Relaxed structures: In0.625Ga0.375P/In0.875Al0.125As0.125P0.875 on AlP0.4375Sb0.5625(001)

Each layer is strained to the substrate's lattice, and an alloy is one quasirandom cell.

Bulk In0.875Al0.125As0.125P0.875, strained in its (001) plane (2 Al, 2 As, 14 In and 14 P atoms), relaxed in r2SCAN+rVV10:
32
Lattice="8.2845 0 0 0 8.2845 0 0 0 11.6986" pbc="T T T"
In 4.16 0.012 0.723
In 4.126 4.126 0.767
In 0.021 4.163 0.799
In 8.265 8.256 0.753
P 6.197 4.149 2.237
P 6.204 8.278 2.211
As 2.079 0.097 2.297
P 2.094 4.044 2.326
Al 2.09 2.097 3.727
In 6.194 2.057 3.689
In 2.097 6.189 3.726
In 6.184 6.229 3.697
P 0.094 2.079 5.042
P 4.048 1.977 5.132
P 8.275 6.209 5.13
P 4.148 6.314 5.219
Al 4.124 0.013 6.544
In 4.131 4.132 6.548
In 0.017 0.022 6.554
In 0.011 4.122 6.561
P 6.105 0.003 7.908
P 2.181 8.275 7.937
P 6.207 4.143 7.999
P 2.077 4.152 8.029
In 2.13 2.049 9.437
In 6.154 2.056 9.422
In 2.09 6.235 9.481
In 6.194 6.229 9.464
As 8.279 2.07 10.926
P 4.148 2.079 10.959
P 0.003 6.209 10.952
P 4.139 6.203 10.982

A superlattice of the two layers (3 Al, 3 As, 7 Ga, 38 In and 45 P atoms), relaxed in r2SCAN:
96
Lattice="8.2845 0 0 0 8.2845 0 0 0 34.2585" pbc="T T T"
In 0.032 0.031 0.674
In 4.11 0.036 0.672
In 0.019 4.122 0.688
Ga 4.123 4.125 0.659
P 6.094 4.117 1.991
P 6.213 0.024 2.095
P 2.191 4.138 2.056
P 2.071 0.008 2.18
In 6.173 2.107 3.536
In 6.172 6.178 3.488
In 2.114 2.113 3.595
In 2.114 6.175 3.581
P 8.258 2.183 4.975
P 8.251 6.102 4.954
P 4.173 2.07 5.091
P 4.181 6.216 5.071
Ga 4.178 4.147 6.318
Ga 8.237 4.147 6.3
Ga 4.187 8.281 6.339
In 8.236 8.28 6.317
P 2.066 4.145 7.475
P 6.206 4.144 7.648
P 2.179 8.283 7.585
P 6.1 8.284 7.759
In 2.107 2.109 8.977
Ga 6.171 2.11 8.984
In 2.107 6.176 8.978
Ga 6.171 6.175 8.983
P 8.177 2.068 10.265
P 8.178 6.215 10.257
P 4.245 2.183 10.394
P 4.245 6.1 10.389
In 8.245 4.146 11.72
In 4.192 8.28 11.748
In 8.232 8.279 11.732
Ga 4.196 4.144 11.756
P 2.17 4.145 13.042
P 6.125 4.153 13.145
P 2.065 8.278 13.14
P 6.218 8.269 13.262
In 2.089 2.097 14.567
In 6.202 2.107 14.637
In 2.089 6.182 14.584
In 6.2 6.171 14.687
P 0.021 2.113 16.051
P 4.127 2.086 16.075
P 0.037 6.162 16.099
P 4.108 6.188 16.124
In -0.001 0.015 17.483
In 4.146 0.015 17.526
In 0.038 4.114 17.622
In 4.112 4.114 17.594
P 6.225 0.002 18.959
P 6.201 4.137 19.028
As 2.061 0.109 19.079
P 2.093 4.031 19.147
In 6.196 2.044 20.465
Al 2.09 2.089 20.526
In 2.088 6.198 20.498
In 6.198 6.238 20.452
P 0.09 2.074 21.819
P 4.054 1.971 21.904
P 8.273 6.208 21.9
P 4.155 6.317 21.966
In 0.017 0.018 23.317
Al 4.129 0.006 23.296
In 0.01 4.122 23.325
In 4.135 4.137 23.3
P 6.103 0 24.652
P 2.187 8.272 24.677
P 6.207 4.144 24.756
P 2.081 4.153 24.78
In 2.134 2.042 26.174
In 6.154 2.048 26.162
In 2.092 6.242 26.219
In 6.193 6.237 26.205
As 8.281 2.041 27.654
P 4.15 2.07 27.691
P 0.004 6.237 27.68
P 4.14 6.212 27.713
In 4.163 0.011 29.16
In 4.127 4.128 29.171
In 0.019 4.165 29.165
In 8.268 8.255 29.223
P 6.216 4.154 30.604
P 2.072 4.049 30.682
P 6.189 8.276 30.671
As 2.102 0.099 30.753
Al 2.087 2.149 32.116
In 6.196 2.1 32.088
In 2.096 6.151 32.124
In 6.182 6.189 32.111
P 0.101 2.087 33.426
P 4.043 2.188 33.504
P 8.281 6.212 33.528
P 4.139 6.113 33.619
